Relaxed structures: KMg2Zn2Bi3

In KMg2Zn2Bi3, every K atom was replaced by Na, Rb or Cs. Each began in the structure of KMg2Zn2Bi3, and the atoms and the lattice relaxed within its symmetry.

NaMg2Zn2Bi3 (R-3m), relaxed in PBEsol (VASP):
{"group": "R-3m", "cell": {"a": 4.576, "c": 36.521}, "sites": [["Bi", "3b", 0, 0, 0.5], ["Bi", "6c", 0, 0, 0.2787], ["Mg", "6c", 0, 0, 0.2016], ["Na", "3a", 0, 0, 0], ["Zn", "6c", 0, 0, 0.4099]]}

RbMg2Zn2Bi3 (R-3m), relaxed in PBEsol (VASP):
{"group": "R-3m", "cell": {"a": 4.613, "c": 39.718}, "sites": [["Bi", "3b", 0, 0, 0.5], ["Bi", "6c", 0, 0, 0.2688], ["Mg", "6c", 0, 0, 0.1982], ["Rb", "3a", 0, 0, 0], ["Zn", "6c", 0, 0, 0.4166]]}

CsMg2Zn2Bi3 (R-3m), relaxed in PBEsol (VASP):
{"group": "R-3m", "cell": {"a": 4.625, "c": 40.741}, "sites": [["Bi", "3b", 0, 0, 0.5], ["Bi", "6c", 0, 0, 0.266], ["Cs", "3a", 0, 0, 0], ["Mg", "6c", 0, 0, 0.1973], ["Zn", "6c", 0, 0, 0.4188]]}
